Relaxed surfaces of Mg2CoTa2O8 (C2/c)

Miller indices refer to the conventional cell with roughly a = 8.9 Å, b = 8.4 Å, c = 9.5 Å, beta = 116.0°. A slab's termination, or an adsorbate's site, needn't be the most stable one. Unless it was free, the lattice is the bulk crystal's, which may come from another functional.

A (110) slab with H added as an adsorbate (Co8HMg16O64Ta16, net moment 1 μB), relaxed in r2SCAN+U with the first 32 atoms held:
105
Lattice="9.4714 0 0 -3.8561 11.6462 0 0 0 25.6139" pbc="T T F"
O 5.702 1.712 6.324
O 4.15 4.657 6.327
O 3.775 7.536 6.325
O 2.223 10.48 6.329
O 8.425 0.635 6.85
O 6.497 6.458 6.85
O 7.925 3.915 6.967
O 5.998 9.738 6.967
Mg -0.379 2.415 7.092
Mg -2.307 8.238 7.091
Ta 6.488 0.364 7.239
Ta 4.56 6.187 7.239
Mg 5.069 3.243 7.291
Mg 3.142 9.066 7.292
Co 1.536 5.083 7.42
Co -0.391 10.906 7.42
O 1.372 3.172 7.492
O -0.556 8.995 7.492
O 1.892 0.358 7.799
O -0.037 6.181 7.799
Ta 7.622 5.269 8.157
Ta 5.694 11.092 8.157
O 2.97 5.741 8.463
O 1.042 11.564 8.464
O 5.747 4.764 8.635
O 3.819 10.587 8.636
O 3.856 2.522 8.699
O 1.928 8.345 8.698
O 6.554 1.627 9.027
Ta 1.982 2.109 8.991
O 4.626 7.451 9.027
Ta 0.054 7.932 8.991
O 0.06 1.396 9.108
O -1.868 7.221 9.101
O -1.192 4.342 9.725
O -3.121 10.168 9.723
Ta 4.879 1.202 10.04
Co 8.074 2.37 10.018
Ta 2.946 7.045 10.024
Co 6.145 8.191 10.016
O 2.932 0.809 10.328
O 1.002 6.64 10.326
O 1.538 3.273 10.427
O -0.392 9.1 10.421
Mg 5.095 4.541 10.459
Mg 3.188 10.381 10.478
Mg 0.324 4.879 10.834
Mg -1.597 10.69 10.829
O 3.599 5.646 11.138
O 5.161 2.696 11.174
O 3.262 8.531 11.151
O 1.698 11.485 11.183
O 6.001 7.833 11.946
O 7.959 2.025 11.97
O 6.338 5.021 11.958
O 4.48 10.846 11.973
Mg 1.674 2.861 12.358
Mg -0.26 8.66 12.362
Mg 6.491 3.184 12.595
Mg 4.55 8.981 12.612
O 0.464 4.42 12.738
O -1.482 10.223 12.738
O -0.894 6.85 12.763
O 1.051 1.072 12.898
Co 3.54 5.395 13.045
Ta 8.601 0.661 13.131
Ta 6.656 6.491 13.128
Co 1.57 11.143 13.119
O 1.306 9.213 13.396
O 3.13 3.495 13.574
O 3.861 0.635 13.67
O 2.034 6.307 13.924
O 6.95 0.164 14.175
Ta 0.062 5.621 14.169
O 5.032 5.878 14.217
Ta -1.876 11.307 14.24
O 5.749 2.832 14.361
O 3.853 8.646 14.371
O 7.686 5.176 14.469
O 5.734 11.021 14.547
O 8.538 2.016 14.714
Ta 3.921 2.202 14.748
O 6.572 7.789 14.65
Ta 1.98 8.216 14.917
O 0.19 7.381 15.216
O 2.145 1.506 15.368
Co -1.44 8.732 15.491
Co 0.605 2.645 15.614
O 0.807 4.538 15.605
Mg 6.183 4.62 15.717
Mg 2.635 5.234 15.712
O -0.926 10.557 15.721
Mg 4.137 10.361 15.812
Ta 6.932 1.648 15.873
Ta 5.021 7.469 15.912
O 2.028 9.635 16.143
O 4.966 1.191 16.18
O 3.843 3.763 16.214
O 3.081 7.027 16.205
Mg 0.771 10.99 16.492
O 7.022 3.202 16.795
O 5.17 9.028 16.813
O 7.615 0.317 16.892
O 5.754 6.119 16.878
H 4.08 3.536 17.12

A (110) slab with H added as an adsorbate (Co8HMg16O64Ta16, net moment 1 μB), relaxed in r2SCAN+U with the first 32 atoms held:
105
Lattice="9.4714 0 0 -3.8561 11.6462 0 0 0 25.6139" pbc="T T F"
O 5.702 1.712 6.324
O 4.15 4.657 6.327
O 3.775 7.536 6.325
O 2.223 10.48 6.329
O 8.425 0.635 6.85
O 6.497 6.458 6.85
O 7.925 3.915 6.967
O 5.998 9.738 6.967
Mg -0.379 2.415 7.092
Mg -2.307 8.238 7.091
Ta 6.488 0.364 7.239
Ta 4.56 6.187 7.239
Mg 5.069 3.243 7.291
Mg 3.142 9.066 7.292
Co 1.536 5.083 7.42
Co -0.391 10.906 7.42
O 1.372 3.172 7.492
O -0.556 8.995 7.492
O 1.892 0.358 7.799
O -0.037 6.181 7.799
Ta 7.622 5.269 8.157
Ta 5.694 11.092 8.157
O 2.97 5.741 8.463
O 1.042 11.564 8.464
O 5.747 4.764 8.635
O 3.819 10.587 8.636
O 3.856 2.522 8.699
O 1.928 8.345 8.698
O 6.554 1.627 9.027
Ta 1.982 2.109 8.991
O 4.626 7.451 9.027
Ta 0.054 7.932 8.991
O 0.06 1.399 9.1
O -1.868 7.221 9.105
O -1.184 4.344 9.719
O -3.12 10.174 9.728
Ta 4.876 1.198 10.041
Co 8.075 2.37 10.01
Ta 2.949 7.05 10.027
Co 6.144 8.2 10.013
O 2.932 0.803 10.322
O 0.998 6.651 10.34
O 1.543 3.266 10.438
O -0.396 9.115 10.405
Mg 5.076 4.535 10.454
Mg 3.198 10.388 10.479
Mg 0.338 4.873 10.821
Mg -1.611 10.697 10.862
O 5.169 2.697 11.167
O 3.597 5.655 11.153
O 3.258 8.531 11.158
O 1.691 11.471 11.169
O 6.36 5.03 11.931
O 5.995 7.843 11.944
O 7.964 2.028 11.951
O 4.457 10.853 11.969
Mg -0.224 8.636 12.31
Mg 1.634 2.859 12.391
Mg 6.503 3.186 12.582
Mg 4.556 9.007 12.618
O 0.434 4.418 12.729
O 1.061 1.029 12.826
O -0.902 6.883 12.824
O -1.463 10.175 12.77
Ta 8.585 0.68 13.143
Co 3.508 5.398 13.066
Ta 6.661 6.488 13.101
Co 1.581 11.107 13.096
O 1.293 9.174 13.411
O 3.151 3.486 13.525
O 3.888 0.616 13.611
O 2.003 6.295 13.961
O 6.942 0.103 14.164
Ta 0.048 5.534 14.214
O 5.033 5.934 14.194
Ta -1.892 11.376 14.187
O 5.763 2.822 14.338
O 3.853 8.658 14.387
O 7.647 5.174 14.465
O 5.752 10.978 14.499
O 8.526 1.963 14.687
Ta 3.931 2.188 14.706
O 6.596 7.836 14.65
Ta 2.002 8.189 14.916
O 2.2 1.419 15.318
O 0.181 7.357 15.305
Co 0.667 2.675 15.649
Co -1.365 8.475 15.576
O -1.017 10.377 15.618
O 0.762 4.614 15.696
Mg 6.156 4.571 15.712
Mg 2.596 5.202 15.819
Mg 4.183 10.357 15.8
Ta 6.954 1.62 15.863
Ta 5.027 7.446 15.904
O 4.961 1.154 16.123
O 3.893 3.765 16.189
O 3.11 7.005 16.22
O 1.939 9.575 16.16
Mg 0.681 10.965 16.372
O 6.956 3.161 16.808
O 5.834 6.128 16.847
O 5.236 9.014 16.787
O 7.599 0.27 16.885
H 4.135 3.476 17.076

A (110) slab with H added as an adsorbate (Co8HMg16O64Ta16, net moment 1 μB), relaxed in r2SCAN+U with the first 32 atoms held:
105
Lattice="9.4714 0 0 -3.8561 11.6462 0 0 0 25.6139" pbc="T T F"
O 5.702 1.712 6.324
O 4.15 4.657 6.327
O 3.775 7.536 6.325
O 2.223 10.48 6.329
O 8.425 0.635 6.85
O 6.497 6.458 6.85
O 7.925 3.915 6.967
O 5.998 9.738 6.967
Mg -0.379 2.415 7.092
Mg -2.307 8.238 7.091
Ta 6.488 0.364 7.239
Ta 4.56 6.187 7.239
Mg 5.069 3.243 7.291
Mg 3.142 9.066 7.292
Co 1.536 5.083 7.42
Co -0.391 10.906 7.42
O 1.372 3.172 7.492
O -0.556 8.995 7.492
O 1.892 0.358 7.799
O -0.037 6.181 7.799
Ta 7.622 5.269 8.157
Ta 5.694 11.092 8.157
O 2.97 5.741 8.463
O 1.042 11.564 8.464
O 5.747 4.764 8.635
O 3.819 10.587 8.636
O 3.856 2.522 8.699
O 1.928 8.345 8.698
O 6.554 1.627 9.027
Ta 1.982 2.109 8.991
O 4.626 7.451 9.027
Ta 0.054 7.932 8.991
O 0.061 1.397 9.112
O -1.868 7.219 9.113
O -1.186 4.333 9.719
O -3.128 10.157 9.725
Ta 4.876 1.188 10.041
Co 8.075 2.368 10.018
Ta 2.949 7.044 10.031
Co 6.134 8.168 10.049
O 2.937 0.791 10.326
O 0.991 6.652 10.342
O 1.563 3.262 10.444
O -0.391 9.109 10.419
Mg 5.125 4.512 10.461
Mg 3.217 10.383 10.486
Mg 0.343 4.867 10.812
Mg -1.601 10.673 10.828
O 3.62 5.605 11.027
O 5.151 2.676 11.192
O 3.267 8.541 11.165
O 1.71 11.475 11.188
O 7.949 2.006 11.969
O 6.385 4.987 11.978
O 5.987 7.801 11.992
O 4.518 10.842 11.987
Mg -0.231 8.626 12.327
Mg 1.747 2.952 12.402
Mg 6.479 3.149 12.609
Mg 4.544 8.968 12.633
O 0.408 4.41 12.718
O -1.478 10.214 12.764
O 1.074 1.136 12.927
Co 3.629 5.52 12.923
O -0.946 6.888 12.859
Ta 8.601 0.67 13.137
Co 1.562 11.124 13.12
Ta 6.596 6.432 13.182
O 1.267 9.205 13.453
O 3.868 0.643 13.691
O 3.106 3.551 13.775
O 1.942 6.377 13.858
O 6.959 0.155 14.163
Ta 0.08 5.599 14.161
Ta -1.876 11.382 14.196
O 5.776 2.779 14.383
O 5.077 5.836 14.365
O 3.861 8.69 14.419
O 7.69 5.184 14.531
O 5.769 11.003 14.525
O 8.56 1.982 14.743
O 6.571 7.834 14.712
Ta 3.964 2.206 14.814
Ta 2.022 8.164 14.928
O 2.181 1.44 15.437
Mg 2.802 5.111 15.366
O 0.181 7.355 15.354
O 0.89 4.5 15.53
Co 0.641 2.62 15.625
Co -1.365 8.457 15.599
O -1.026 10.372 15.626
Mg 6.229 4.593 15.809
Mg 4.198 10.306 15.818
Ta 6.954 1.582 15.903
Ta 5.035 7.398 15.982
O 3.115 6.905 16.139
O 4.992 1.104 16.207
O 1.957 9.549 16.197
O 3.944 3.737 16.273
Mg 0.676 10.91 16.397
O 7.044 3.13 16.836
O 7.687 0.257 16.888
O 5.19 8.981 16.857
O 5.883 6.137 16.966
H 4.076 3.551 17.207

A (110) slab with H added as an adsorbate (Co8HMg16O64Ta16, net moment 1 μB), relaxed in r2SCAN+U with the first 32 atoms held:
105
Lattice="9.4714 0 0 -3.8561 11.6462 0 0 0 25.6139" pbc="T T F"
O 5.702 1.712 6.324
O 4.15 4.657 6.327
O 3.775 7.536 6.325
O 2.223 10.48 6.329
O 8.425 0.635 6.85
O 6.497 6.458 6.85
O 7.925 3.915 6.967
O 5.998 9.738 6.967
Mg -0.379 2.415 7.092
Mg -2.307 8.238 7.091
Ta 6.488 0.364 7.239
Ta 4.56 6.187 7.239
Mg 5.069 3.243 7.291
Mg 3.142 9.066 7.292
Co 1.536 5.083 7.42
Co -0.391 10.906 7.42
O 1.372 3.172 7.492
O -0.556 8.995 7.492
O 1.892 0.358 7.799
O -0.037 6.181 7.799
Ta 7.622 5.269 8.157
Ta 5.694 11.092 8.157
O 2.97 5.741 8.463
O 1.042 11.564 8.464
O 5.747 4.764 8.635
O 3.819 10.587 8.636
O 3.856 2.522 8.699
O 1.928 8.345 8.698
O 6.554 1.627 9.027
Ta 1.982 2.109 8.991
O 4.626 7.451 9.027
Ta 0.054 7.932 8.991
O 0.061 1.395 9.106
O -1.868 7.219 9.102
O -1.19 4.351 9.728
O -3.12 10.171 9.724
Ta 4.879 1.21 10.035
Co 8.075 2.372 10.017
Ta 2.949 7.036 10.03
Co 6.147 8.199 10.005
O 2.927 0.825 10.338
O 1.003 6.642 10.333
O 1.524 3.291 10.406
O -0.412 9.106 10.412
Mg 5.102 4.555 10.468
Mg 3.183 10.383 10.483
Mg -1.615 10.713 10.845
Mg 0.32 4.884 10.857
O 5.188 2.708 11.144
O 3.617 5.67 11.175
O 3.261 8.526 11.156
O 1.691 11.491 11.181
O 6.049 7.835 11.945
O 7.96 2.003 11.953
O 6.394 5.011 11.954
O 4.481 10.826 11.966
Mg 1.708 2.829 12.315
Mg -0.322 8.662 12.337
Mg 6.491 3.151 12.588
Mg 4.566 8.968 12.595
O 1.05 1.069 12.847
O 0.524 4.425 12.772
O -0.835 6.827 12.786
O -1.489 10.225 12.753
Ta 8.611 0.643 13.131
Co 3.544 5.356 13.099
Ta 6.705 6.476 13.107
Co 1.521 11.244 13.123
O 1.275 9.23 13.339
O 3.224 3.421 13.375
O 3.836 0.631 13.754
O 2.127 6.281 14.12
O 6.966 0.102 14.184
Ta 0.055 5.556 14.225
O 5.076 5.981 14.184
Ta -1.822 11.398 14.213
O 5.788 2.819 14.349
O 3.839 8.548 14.362
O 7.683 5.179 14.502
O 5.758 11.045 14.523
O 6.725 7.865 14.629
O 8.518 2.021 14.668
Ta 1.923 8.261 14.806
Ta 3.907 2.404 14.862
O 2.124 1.591 15.341
O 0.236 7.318 15.263
Co -1.18 8.681 15.575
Co 0.529 2.613 15.683
O 0.78 4.513 15.68
Mg 6.047 4.58 15.791
Ta 5.199 7.55 15.785
Mg 4.141 10.433 15.769
O -1.038 10.578 15.752
Ta 6.921 1.672 15.87
Mg 2.581 5.25 15.908
O 3.906 3.882 16.03
O 2.003 9.619 16.104
O 4.986 1.209 16.173
O 3.067 7.072 16.432
Mg 0.726 11.018 16.374
O 7.09 3.226 16.779
O 5.783 6.209 16.843
O 5.113 9.058 16.774
O 7.659 0.352 16.876
H 3.034 7.481 17.304

A (110) slab with H added as an adsorbate (Co8HMg16O64Ta16, net moment 1 μB), relaxed in r2SCAN+U with the first 32 atoms held:
105
Lattice="9.4714 0 0 -3.8561 11.6462 0 0 0 25.6139" pbc="T T F"
O 5.702 1.712 6.324
O 4.15 4.657 6.327
O 3.775 7.536 6.325
O 2.223 10.48 6.329
O 8.425 0.635 6.85
O 6.497 6.458 6.85
O 7.925 3.915 6.967
O 5.998 9.738 6.967
Mg -0.379 2.415 7.092
Mg -2.307 8.238 7.091
Ta 6.488 0.364 7.239
Ta 4.56 6.187 7.239
Mg 5.069 3.243 7.291
Mg 3.142 9.066 7.292
Co 1.536 5.083 7.42
Co -0.391 10.906 7.42
O 1.372 3.172 7.492
O -0.556 8.995 7.492
O 1.892 0.358 7.799
O -0.037 6.181 7.799
Ta 7.622 5.269 8.157
Ta 5.694 11.092 8.157
O 2.97 5.741 8.463
O 1.042 11.564 8.464
O 5.747 4.764 8.635
O 3.819 10.587 8.636
O 3.856 2.522 8.699
O 1.928 8.345 8.698
O 6.554 1.627 9.027
Ta 1.982 2.109 8.991
O 4.626 7.451 9.027
Ta 0.054 7.932 8.991
O 0.061 1.396 9.106
O -1.868 7.221 9.105
O -1.198 4.35 9.73
O -3.115 10.17 9.725
Ta 4.877 1.213 10.038
Co 8.074 2.371 10.014
Ta 2.948 7.043 10.029
Co 6.146 8.197 10.015
O 2.925 0.825 10.338
O 1.003 6.641 10.333
O 1.526 3.297 10.4
O -0.392 9.106 10.418
Mg 5.101 4.569 10.468
Mg 3.168 10.401 10.477
Mg 0.32 4.881 10.84
Mg -1.602 10.702 10.845
O 5.193 2.719 11.135
O 3.254 8.544 11.14
O 3.617 5.68 11.175
O 1.679 11.5 11.196
O 7.967 2.018 11.952
O 6.37 5.037 11.97
O 6.023 7.847 11.959
O 4.468 10.856 11.961
Mg 1.689 2.827 12.303
Mg -0.241 8.675 12.351
Mg 6.497 3.167 12.571
Mg 4.548 8.998 12.574
O 1.056 1.065 12.846
O 0.465 4.398 12.753
O -0.854 6.865 12.797
O -1.468 10.216 12.754
Ta 8.615 0.662 13.134
Co 3.539 5.353 13.095
Ta 6.694 6.5 13.127
Co 1.539 11.207 13.147
O 3.203 3.417 13.365
O 1.329 9.214 13.398
O 3.849 0.618 13.769
O 2.043 6.295 13.979
O 6.976 0.13 14.202
Ta 0.07 5.578 14.184
O 5.066 5.936 14.229
Ta -1.815 11.383 14.213
O 5.779 2.839 14.329
O 3.889 8.644 14.363
O 7.68 5.214 14.496
O 5.758 11.073 14.534
O 8.515 2.064 14.663
O 6.611 7.847 14.668
Ta 3.891 2.4 14.85
Ta 1.932 8.226 14.924
O 2.125 1.587 15.342
O 0.221 7.351 15.291
Co 0.55 2.645 15.643
Mg 6.006 4.565 15.628
Co -1.301 8.685 15.554
O 0.79 4.544 15.653
Ta 4.997 7.635 15.777
Mg 4.117 10.502 15.754
O -1.027 10.571 15.754
Ta 6.92 1.721 15.871
Mg 2.592 5.284 15.873
O 3.892 3.885 16.011
O 2.02 9.68 16.107
O 4.993 1.24 16.173
O 3.126 7.093 16.227
Mg 0.726 11.05 16.356
O 7.031 3.294 16.761
O 5.139 9.108 16.765
O 7.682 0.42 16.887
O 5.781 6.151 16.863
H 5.988 6.131 17.797
